Relaxed structures: Pm-3n Nb3Au(100) on Fm-3m MgS(100)

1 cell of Nb3Au(100) on 2 of MgS(100), with [001] along [001]; the film is strained by −0.4% and −0.4% in the plane and +0.5% along its normal. The learned potential PET-MAD placed the film on the substrate, for up to three pairs of terminations. DFT then relaxed up to 6 Å on each side of the interface, with the rest of the substrate held and the rest of the film rigid, and the same atoms of each slab alone.

The interface (5 Au, 14 Mg, 15 Nb and 14 S atoms), relaxed in r2SCAN+rVV10:
48
Lattice="3.6629 3.6629 0 -3.6629 3.6629 0 0 0 43.2" pbc="T T F"
S -1.833 5.491 7.047
S 1.83 5.491 7.047
Mg -0.003 3.662 7.23
Mg 3.66 3.662 7.23
Mg 1.831 1.831 9.658
S -0.001 3.66 9.738
Mg 1.831 5.494 9.658
S -0.001 7.323 9.738
Mg 0 0 12.302
S -1.831 1.832 12.302
S 1.831 1.831 12.302
Mg 0 3.663 12.302
S 0 0 14.892
Mg -1.831 1.831 14.892
Mg 1.831 1.831 14.892
S 0 3.663 14.892
Mg 0 0 17.482
S -1.831 1.831 17.482
S 1.831 1.831 17.482
Mg 0 3.663 17.482
Mg -1.831 1.834 19.954
S 0 0.004 20.111
S 0.001 3.665 20.112
Mg 1.834 1.834 20.172
S -1.834 1.841 22.428
Mg 0.001 3.674 22.796
Mg -0.01 0.015 22.898
S 1.831 1.839 22.938
Nb -1.845 1.868 24.808
Au -0.012 0.04 25.848
Nb 0.863 2.831 25.823
Nb -0.903 4.597 25.789
Nb -1.84 1.88 27.316
Nb 0.898 0.971 28.454
Nb 2.731 2.804 28.461
Au -0.02 3.723 28.475
Nb -1.848 1.889 29.849
Au -0.015 0.061 31.093
Nb 0.898 2.807 31.092
Nb -0.928 4.636 31.089
Nb -1.851 1.886 32.442
Au -0.018 3.715 33.631
Nb 0.902 0.977 33.705
Nb 2.734 2.803 33.7
Nb -1.851 1.889 35.114
Nb 0.858 2.844 36.138
Nb -0.896 4.585 36.142
Au -0.017 0.052 36.264

The strained slab of Pm-3n Nb3Au(100) alone (5 Au and 15 Nb atoms), relaxed in r2SCAN+rVV10:
20
Lattice="3.6629 3.6629 0 -3.6629 3.6629 0 0 0 25.6" pbc="T T F"
Nb -1.864 1.951 7.02
Au -0.033 0.119 7.976
Nb 0.846 2.904 8.256
Nb -0.91 4.66 8.256
Nb -1.864 1.951 9.469
Nb 0.895 1.045 10.715
Nb 2.704 2.856 10.718
Au -0.031 3.782 10.838
Nb -1.864 1.952 12.123
Au -0.032 0.122 13.374
Nb 0.88 2.869 13.374
Nb -0.945 4.698 13.37
Nb -1.869 1.947 14.723
Au -0.035 3.776 15.912
Nb 0.885 1.038 15.987
Nb 2.717 2.865 15.981
Nb -1.868 1.95 17.395
Nb 0.841 2.906 18.42
Nb -0.914 4.646 18.424
Au -0.035 0.114 18.545

The interface (5 Au, 14 Mg, 15 Nb and 14 S atoms), relaxed in r2SCAN+rVV10:
48
Lattice="3.6629 3.6629 0 -3.6629 3.6629 0 0 0 43.2" pbc="T T F"
S -1.833 5.491 6.935
S 1.83 5.491 6.935
Mg -0.003 3.662 7.118
Mg 3.66 3.662 7.118
Mg 1.831 1.831 9.546
Mg 1.831 5.494 9.546
S -0.001 3.66 9.626
S -0.001 7.323 9.626
Mg 0 0 12.19
S -1.831 1.832 12.19
S 1.831 1.831 12.19
Mg 0 3.663 12.19
S 0 0 14.78
Mg -1.831 1.831 14.78
Mg 1.831 1.831 14.78
S 0 3.663 14.78
Mg 0 0 17.37
S -1.831 1.831 17.37
S 1.831 1.831 17.37
Mg 0 3.663 17.37
S 0.035 3.629 19.948
Mg -1.79 5.454 19.948
S -0.036 0.038 19.989
Mg -1.878 1.88 19.974
Mg 0.126 3.54 22.442
Mg -0.169 0.172 22.643
S -1.918 1.921 22.602
S -1.712 5.378 22.561
Nb -1.78 3.594 24.803
Nb 0.074 5.447 24.803
Au 0.986 2.682 24.965
Nb -0.865 0.87 26.049
Au -2.711 2.715 27.376
Nb 0.026 3.642 27.352
Nb -1.782 5.45 27.422
Nb -0.874 0.878 28.668
Au 0.94 2.726 29.965
Nb -1.808 3.642 29.966
Nb 0.028 5.476 29.967
Nb -0.893 0.898 31.274
Au -2.725 2.725 32.543
Nb 0.023 3.638 32.605
Nb -1.812 5.473 32.605
Nb 2.767 4.549 33.894
Nb -1.831 3.614 35.101
Nb 0.049 5.496 35.1
Au 0.934 2.713 35.282
Nb 2.759 4.545 36.319

The strained slab of Pm-3n Nb3Au(100) alone (5 Au and 15 Nb atoms), relaxed in r2SCAN+rVV10:
20
Lattice="3.6629 3.6629 0 -3.6629 3.6629 0 0 0 25.6" pbc="T T F"
Au 0.926 2.749 7.035
Nb -1.82 3.665 7.177
Nb 0.011 5.497 7.178
Nb -0.906 0.919 8.228
Nb -0.008 3.686 9.605
Nb -1.803 5.48 9.606
Au -2.737 2.752 9.68
Nb -0.906 0.92 10.91
Au 0.925 2.752 12.207
Nb -1.823 3.668 12.209
Nb 0.012 5.502 12.21
Nb -0.909 0.924 13.517
Nb 1.836 1.836 14.848
Au -2.74 2.75 14.785
Nb 0.008 3.664 14.847
Nb -0.911 0.912 16.136
Nb -1.846 3.64 17.344
Nb 0.034 5.521 17.343
Au 0.919 2.739 17.524
Nb 2.743 4.57 18.561
